Relaxed surfaces of Ba3SnO (Pm-3m)

Miller indices refer to the conventional cell with roughly a = 5.4 Å. A slab's termination, or an adsorbate's site, needn't be the most stable one. Unless it was free, the lattice is the bulk crystal's, which may come from another functional.

A (100) slab with Ba2O beyond the crystal's formula (8 Ba, 3 O and 2 Sn atoms), relaxed in r2SCAN+rVV10:
13
Lattice="5.4359 0 0 0 5.4359 0 0 0 26.6718" pbc="T T F"
Ba 2.718 0 7.825
Ba 0 2.718 7.825
O 2.718 2.718 8.045
Sn 0 0 10.537
Ba 2.718 2.718 10.606
Ba 2.718 0 13.336
Ba 0 2.718 13.336
O 2.718 2.718 13.336
Sn 0 0 16.135
Ba 2.718 2.718 16.066
O 2.718 2.718 18.626
Ba 2.718 0 18.846
Ba 0 2.718 18.846

A (100) slab with Ba2O2 beyond the crystal's formula (14 Ba, 6 O and 4 Sn atoms), relaxed in r2SCAN+rVV10:
24
Lattice="5.4359 0 0 0 10.8718 0 0 0 26.6718" pbc="T T F"
Ba 2.718 0 8.044
Ba 0 3.027 8.026
Ba 0 7.845 8.026
O 2.718 2.528 8.098
O 2.718 8.343 8.098
Sn 0 0 10.529
Ba 2.718 2.954 10.543
Ba 2.718 7.918 10.543
Sn 0 5.436 10.754
Ba 2.718 0 13.336
Ba 0 2.669 13.336
O 2.718 2.701 13.336
Ba 2.718 5.436 13.336
Ba 0 8.203 13.336
O 2.718 8.171 13.336
Sn 0 5.436 15.918
Sn 0 0 16.143
Ba 2.718 2.954 16.129
Ba 2.718 7.918 16.129
Ba 2.718 0 18.627
O 2.718 2.528 18.574
Ba 0 3.027 18.646
Ba 0 7.845 18.646
O 2.718 8.343 18.574

A (100) slab (18 Ba, 6 O and 6 Sn atoms), relaxed in r2SCAN+rVV10 with the first 16 atoms held:
30
Lattice="5.4359 0 0 0 10.8718 0 0 0 32.1078" pbc="T T F"
Ba 2.718 0 13.336
Ba 0 2.718 13.336
O 2.718 2.718 13.336
Ba 2.718 5.436 13.336
Ba 0 8.154 13.336
O 2.718 8.154 13.336
Sn 0 0 16.054
Ba 2.718 2.718 16.054
Sn 0 5.436 16.054
Ba 2.718 8.154 16.054
Ba 2.718 0 18.772
Ba 0 2.718 18.772
O 2.718 2.718 18.772
Ba 2.718 5.436 18.772
Ba 0 8.154 18.772
O 2.718 8.154 18.772
Ba 0 7.634 8.091
O 2.718 8.352 8.113
Ba 2.718 10.669 8.102
Ba 2.718 2.941 10.527
Sn 0 10.782 10.542
Ba 2.718 7.88 10.631
Sn 0 5.405 10.861
Sn 0 10.841 21.246
Ba 2.718 2.444 21.477
Sn 0 5.346 21.566
Ba 2.718 8.377 21.581
Ba 0 2.199 24.017
O 2.718 2.916 23.995
Ba 2.718 5.233 24.005

A (100) slab with Ba2 beyond the crystal's formula (14 Ba, 4 O and 4 Sn atoms), relaxed in r2SCAN+rVV10:
22
Lattice="5.4359 0 0 0 10.8718 0 0 0 26.6718" pbc="T T F"
Ba 2.718 2.308 7.756
Ba 2.718 8.564 7.756
Sn 0 0 8.288
O 2.718 2.739 10.47
Ba 2.718 5.436 10.494
O 2.718 8.133 10.47
Ba 0 2.64 10.641
Ba 0 8.232 10.641
Ba 2.718 0 10.831
Sn 0 0 13.336
Ba 2.718 2.867 13.336
Sn 0 5.436 13.336
Ba 2.718 8.005 13.336
Ba 2.718 0 15.841
Ba 0 2.64 16.03
Ba 0 8.232 16.03
O 2.718 2.739 16.202
Ba 2.718 5.436 16.177
O 2.718 8.133 16.202
Sn 0 0 18.384
Ba 2.718 2.308 18.916
Ba 2.718 8.564 18.916

A (100) slab with Ba2 beyond the crystal's formula (14 Ba, 4 O and 4 Sn atoms), relaxed in r2SCAN+rVV10:
22
Lattice="5.4359 0 0 0 10.8718 0 0 0 32.1078" pbc="T T F"
Ba 2.718 2.307 10.476
Ba 2.718 8.565 10.477
Sn 0 0 11.005
O 2.718 2.741 13.191
Ba 2.718 5.436 13.21
O 2.718 8.133 13.187
Ba 0 2.638 13.358
Ba 0 8.23 13.364
Ba 2.718 10.87 13.55
Sn 0 0 16.054
Ba 2.718 2.868 16.052
Sn 0 5.436 16.054
Ba 2.718 8.003 16.056
Ba 2.718 0.002 18.558
Ba 0 2.642 18.744
Ba 0 8.234 18.75
O 2.718 2.739 18.921
Ba 2.718 5.436 18.898
O 2.718 8.131 18.917
Sn 0 0 21.102
Ba 2.718 2.307 21.631
Ba 2.718 8.565 21.631

A (100) slab with Ba6O2 beyond the crystal's formula (18 Ba, 6 O and 4 Sn atoms), relaxed in r2SCAN+rVV10:
28
Lattice="5.4359 0 0 0 10.8718 0 0 0 32.1078" pbc="T T F"
Ba 2.718 2.718 7.953
Ba 0 8.154 10.172
O 2.718 2.718 10.422
Ba 2.718 5.555 10.718
O 2.718 8.154 10.723
Ba 2.718 10.752 10.718
Ba 0 2.718 10.819
Sn 0 0 13.308
Sn 0 5.436 13.308
Ba 2.718 8.154 13.326
Ba 2.718 2.718 13.386
O 2.718 2.718 15.998
Ba 0 8.154 15.997
Ba 2.718 0 16.054
Ba 0 2.718 16.111
Ba 2.718 5.436 16.054
O 2.718 8.154 16.11
Ba 2.718 8.154 18.722
Sn 0 0 18.799
Ba 2.718 2.718 18.782
Sn 0 5.436 18.799
Ba 0 8.154 21.289
Ba 2.718 0.119 21.389
O 2.718 2.718 21.385
Ba 2.718 5.317 21.389
O 2.718 8.154 21.685
Ba 0 2.718 21.935
Ba 2.718 8.154 24.155

A (100) slab with BaSn beyond the crystal's formula (7 Ba, 2 O and 3 Sn atoms), relaxed in r2SCAN+rVV10:
12
Lattice="5.4359 0 0 0 5.4359 0 0 0 26.6718" pbc="T T F"
Ba 2.718 2.718 7.82
Sn 0 0 8.327
O 2.718 2.718 10.547
Ba 2.718 0 10.634
Ba 0 2.718 10.634
Sn 0 0 13.336
Ba 2.718 2.718 13.336
Ba 2.718 0 16.038
Ba 0 2.718 16.038
O 2.718 2.718 16.125
Sn 0 0 18.345
Ba 2.718 2.718 18.852
